Relaxed surfaces of Mn2B (I4/mcm)

Miller indices refer to the conventional cell with roughly a = 5.1 Å, c = 4.2 Å. A slab's termination, or an adsorbate's site, needn't be the most stable one. Unless it was free, the lattice is the bulk crystal's, which may come from another functional.

A (211) slab with N added as an adsorbate (20 B, 40 Mn and 1 N atoms, net moment 5.7 μB), relaxed in RPBE with the first 32 atoms held:
61
Lattice="3.1825 6.5385 0 -5.1415 6.5385 0 0 0 23.3313" pbc="T T F"
B -2.504 4.295 5.992
B 1.658 4.295 5.992
Mn -4.583 7.414 6.073
Mn -0.421 7.414 6.073
Mn -0.446 4.717 6.397
Mn -1.425 11.256 6.397
Mn -1.457 2.512 6.496
B 0.655 2.948 6.47
Mn -2.437 9.05 6.496
B -0.325 9.486 6.47
Mn -2.533 6.322 6.682
Mn 1.629 6.322 6.682
B -0.582 1.172 7.989
B -1.561 7.71 7.989
Mn -2.57 4.249 8.114
Mn 1.592 4.249 8.114
Mn -4.627 5.9 8.369
Mn -0.465 5.9 8.369
Mn -3.631 8.172 8.395
Mn 0.531 8.172 8.395
Mn -0.518 3.267 8.743
Mn -1.497 9.805 8.743
B -2.564 6.308 8.884
B 1.598 6.308 8.884
B -3.634 4.772 9.935
B 0.528 4.772 9.935
Mn -0.526 1.222 10.102
Mn -1.506 7.761 10.102
Mn -1.557 5.126 10.438
Mn -3.595 9.432 10.393
Mn 0.567 9.432 10.393
Mn -2.537 11.665 10.438
Mn -3.657 6.801 10.722
Mn 0.524 6.795 10.759
B -0.535 3.253 10.91
B -1.517 9.79 10.913
B -2.588 8.27 11.937
B 1.572 8.256 11.969
Mn -3.653 4.759 12.118
Mn 0.523 4.754 12.094
Mn -1.492 6.365 12.397
Mn 0.461 2.116 12.48
Mn 2.624 6.409 12.466
Mn -0.517 8.643 12.485
Mn -1.608 3.754 12.694
Mn -2.612 10.347 12.688
B -3.582 6.841 12.812
B 0.544 6.828 12.948
B -0.605 5.141 14.058
Mn -2.601 8.323 14.09
Mn 1.565 8.307 14.192
B -1.603 11.654 14.151
Mn 0.461 3.369 14.385
Mn -2.676 5.613 14.371
Mn -0.479 9.886 14.447
Mn 1.496 5.637 14.528
B -1.586 3.837 14.787
B -2.596 10.315 14.781
Mn -0.674 7.144 14.908
Mn -4.586 7.185 14.879
N -2.622 7.047 15.486

A (211) slab with O added as an adsorbate (20 B, 40 Mn and 1 O atoms, net moment 5.8 μB), relaxed in RPBE with the first 32 atoms held:
61
Lattice="3.1825 6.5385 0 -5.1415 6.5385 0 0 0 23.3313" pbc="T T F"
B -2.504 4.295 5.992
B 1.658 4.295 5.992
Mn -4.583 7.414 6.073
Mn -0.421 7.414 6.073
Mn -0.446 4.717 6.397
Mn -1.425 11.256 6.397
Mn -1.457 2.512 6.496
B 0.655 2.948 6.47
Mn -2.437 9.05 6.496
B -0.325 9.486 6.47
Mn -2.533 6.322 6.682
Mn 1.629 6.322 6.682
B -0.582 1.172 7.989
B -1.561 7.71 7.989
Mn -2.57 4.249 8.114
Mn 1.592 4.249 8.114
Mn -4.627 5.9 8.369
Mn -0.465 5.9 8.369
Mn -3.631 8.172 8.395
Mn 0.531 8.172 8.395
Mn -0.518 3.267 8.743
Mn -1.497 9.805 8.743
B -2.564 6.308 8.884
B 1.598 6.308 8.884
B -3.634 4.772 9.935
B 0.528 4.772 9.935
Mn -0.526 1.222 10.102
Mn -1.506 7.761 10.102
Mn -1.557 5.126 10.438
Mn -3.595 9.432 10.393
Mn 0.567 9.432 10.393
Mn -2.537 11.665 10.438
Mn 0.506 6.801 10.722
Mn -3.64 6.794 10.753
B -0.535 3.257 10.91
B -1.515 9.791 10.911
B 1.573 8.269 11.94
B -2.588 8.262 11.962
Mn -3.638 4.753 12.097
Mn 0.509 4.767 12.127
Mn 2.674 6.371 12.399
Mn 0.463 2.109 12.482
Mn -1.534 6.408 12.455
Mn -0.516 8.656 12.485
Mn -1.625 3.791 12.692
Mn -2.592 10.302 12.694
B 0.586 6.843 12.815
B -3.602 6.841 12.917
Mn 1.556 8.305 14.095
B -1.594 11.664 14.081
B -0.643 5.112 14.168
Mn -2.6 8.31 14.177
Mn 0.494 3.363 14.436
Mn 1.47 5.622 14.39
Mn -0.526 9.903 14.391
Mn -2.68 5.629 14.486
B -1.624 3.773 14.787
B -2.571 10.358 14.792
Mn -4.782 7.155 14.873
Mn -0.489 7.203 14.864
O 1.618 7.081 15.59

A (321) slab (16 B and 32 Mn atoms, net moment 2.9 μB), relaxed in r2SCAN with the first 19 atoms held:
48
Lattice="4.1482 0 0 1.2416 9.7972 0 0 0 24.9778" pbc="T T F"
Mn 3.689 4.999 10.478
Mn 4.767 7.168 11.002
B 1.621 5.235 11.08
Mn 3.598 0.049 11.195
Mn 2.702 8.74 11.638
Mn 1.533 1.621 11.83
B 0.543 3.546 11.755
B 3.614 1.857 12.431
Mn 2.611 3.79 12.354
Mn 2.684 6.468 12.546
Mn 4.694 5.362 12.989
B 2.536 0.168 13.107
Mn 4.767 8.04 13.181
Mn 0.455 0.412 13.706
B 2.699 8.276 13.783
Mn 0.528 3.09 13.898
Mn 2.539 1.983 14.341
Mn 2.611 4.662 14.533
B 1.621 6.587 14.459
Mn 0.514 0.5 7.038
Mn 3.797 9.093 7.452
Mn 2.638 1.958 7.803
B 1.625 3.741 7.827
Mn 3.691 4.194 8.142
B 0.587 2.301 8.29
Mn 3.753 6.836 8.506
Mn 1.643 5.65 8.921
Mn 1.733 8.339 9.046
B 3.583 0.446 9.068
Mn 1.514 0.77 9.648
B 3.817 8.72 9.667
Mn 1.599 3.404 9.877
Mn 3.632 2.311 10.28
B 2.626 6.851 10.434
B 4.717 4.948 15.114
Mn 3.671 6.819 15.083
Mn 3.739 9.506 15.292
Mn 1.593 8.406 15.614
B 3.581 3.089 15.908
Mn 0.526 1.232 15.96
B 2.638 1.596 16.407
Mn 1.534 3.428 16.419
Mn 1.6 6.139 16.635
Mn 3.634 4.938 17.11
B 2.492 9.456 17.235
Mn 3.679 7.663 17.353
B 1.603 8.049 17.664
Mn 3.363 0.15 17.874
